Relaxed surfaces of Al2O3 (Ia-3)

Miller indices refer to the conventional cell with roughly a = 8.9 Å. A slab's termination, or an adsorbate's site, needn't be the most stable one. Unless it was free, the lattice is the bulk crystal's, which may come from another functional.

A (111) slab (64 Al and 96 O atoms), relaxed in r2SCAN:
160
Lattice="12.5667 0 0 6.2834 10.8831 0 0 0 23.5132" pbc="T T F"
O 12.661 1.725 6.912
O 7.73 9.939 6.912
O 17.309 10.102 6.912
O 3.202 1.596 7.216
O 9.584 1.975 7.216
O 6.064 7.312 7.216
O 6.125 1.865 7.305
O 7.89 4.372 7.305
O 4.836 4.647 7.305
O 10.847 4.341 7.458
O 15.95 7.223 7.458
O 10.903 10.202 7.458
Al 0 0 7.637
Al 7.878 2.512 7.676
Al 4.52 2.804 7.676
Al 6.452 5.567 7.676
Al 11.255 2.572 7.809
Al 17.278 8.461 7.809
Al 9.167 10.733 7.809
Al 6.218 0.062 7.937
Al 9.755 0.186 7.851
Al 1.567 2.342 7.851
Al 9.404 5.354 7.937
Al 3.228 5.467 7.937
Al 7.528 8.355 7.851
O 13.878 6.072 8.012
O 10.886 6.712 8.012
O 12.936 8.982 8.012
Al 12.244 5.276 8.169
Al 14.442 7.966 8.169
Al 11.014 8.524 8.169
O 7.98 0.572 8.359
O 2.789 3.686 8.359
O 8.081 6.625 8.359
O 12.843 3.485 8.626
O 9.164 8.901 8.626
O 15.694 9.38 8.626
O 1.481 0.771 8.826
O 11.159 0.897 8.826
O 6.21 9.215 8.826
O 4.866 2.759 9.478
O 7.745 2.835 9.478
O 6.239 5.29 9.478
O 5.983 0.089 9.782
O 9.498 5.137 9.782
O 3.368 5.657 9.782
O 12.277 5.565 9.992
O 14.175 7.849 9.992
O 11.248 8.351 9.992
O 10.852 3.017 10.127
O 17.094 7.89 10.127
O 9.754 10.859 10.127
Al 7.641 1.022 10.242
Al 3.348 3.755 10.242
Al 7.861 6.107 10.242
Al 14.109 6.058 10.348
Al 10.759 6.518 10.348
Al 12.832 9.19 10.348
Al 6.283 3.628 10.403
Al 12.548 3.587 10.48
Al 9.399 9.106 10.48
Al 15.753 9.073 10.48
Al 1.819 0.706 10.642
Al 11.046 1.222 10.642
Al 5.986 8.955 10.642
Al 4.691 1.169 10.661
Al 9.209 3.478 10.661
Al 4.951 6.236 10.661
O 12.903 1.784 10.918
O 14.26 4.289 10.923
O 9.151 7.272 10.923
O 7.66 9.7 10.918
O 14.289 10.205 10.923
O 17.137 10.282 10.918
O 9.107 1.633 11.154
O 3.144 2.18 11.154
O 6.599 7.07 11.154
O 6.302 1.966 11.372
O 4.835 4.442 11.372
O 7.713 4.475 11.372
O 11.137 6.408 12.141
O 14.015 6.441 12.141
O 12.548 8.917 12.141
O 12.251 3.813 12.359
O 15.706 8.703 12.359
O 9.743 9.25 12.359
O 1.713 0.601 12.595
O 4.561 0.678 12.59
O 11.19 1.183 12.595
O 9.699 3.611 12.59
O 4.59 6.594 12.59
O 5.947 9.099 12.595
Al 12.865 1.928 12.871
Al 13.899 4.647 12.853
Al 9.641 7.406 12.853
Al 7.804 9.661 12.871
Al 14.159 9.714 12.853
Al 17.031 10.177 12.871
Al 3.097 1.81 13.033
Al 9.451 1.777 13.033
Al 6.302 7.296 13.033
Al 12.567 7.255 13.11
Al 6.018 1.693 13.166
Al 8.091 4.365 13.166
Al 4.741 4.825 13.166
Al 10.989 4.777 13.271
Al 15.503 7.128 13.271
Al 11.209 9.862 13.271
O 9.097 0.024 13.386
O 1.756 2.993 13.386
O 7.998 7.866 13.386
O 7.602 2.532 13.521
O 4.675 3.034 13.521
O 6.573 5.318 13.521
O 15.482 5.226 13.731
O 9.352 5.746 13.731
O 12.867 10.794 13.731
O 12.611 5.593 14.035
O 11.105 8.048 14.035
O 13.984 8.124 14.035
O 12.64 1.668 14.687
O 7.692 9.986 14.687
O 17.369 10.112 14.687
O 3.156 1.503 14.887
O 9.687 1.982 14.887
O 6.007 7.398 14.887
O 10.769 4.258 15.154
O 16.061 7.197 15.154
O 10.87 10.311 15.154
Al 7.836 2.359 15.345
Al 4.408 2.918 15.345
Al 6.606 5.607 15.345
O 5.914 1.901 15.501
O 7.964 4.171 15.501
O 4.972 4.811 15.501
Al 15.622 5.416 15.576
Al 9.446 5.529 15.576
Al 12.632 10.821 15.576
Al 9.684 0.15 15.704
Al 1.572 2.422 15.704
Al 11.322 2.528 15.662
Al 7.595 8.311 15.704
Al 17.283 8.541 15.662
Al 9.095 10.697 15.662
Al 12.398 5.316 15.837
Al 14.33 8.079 15.837
Al 10.972 8.371 15.837
Al 0 0 15.876
O 7.947 0.681 16.055
O 2.9 3.66 16.055
O 8.003 6.542 16.055
O 14.014 6.236 16.208
O 10.96 6.511 16.208
O 12.725 9.019 16.208
O 12.786 3.571 16.297
O 9.266 8.908 16.297
O 15.648 9.287 16.297
O 1.541 0.781 16.601
O 11.12 0.944 16.601
O 6.189 9.158 16.601
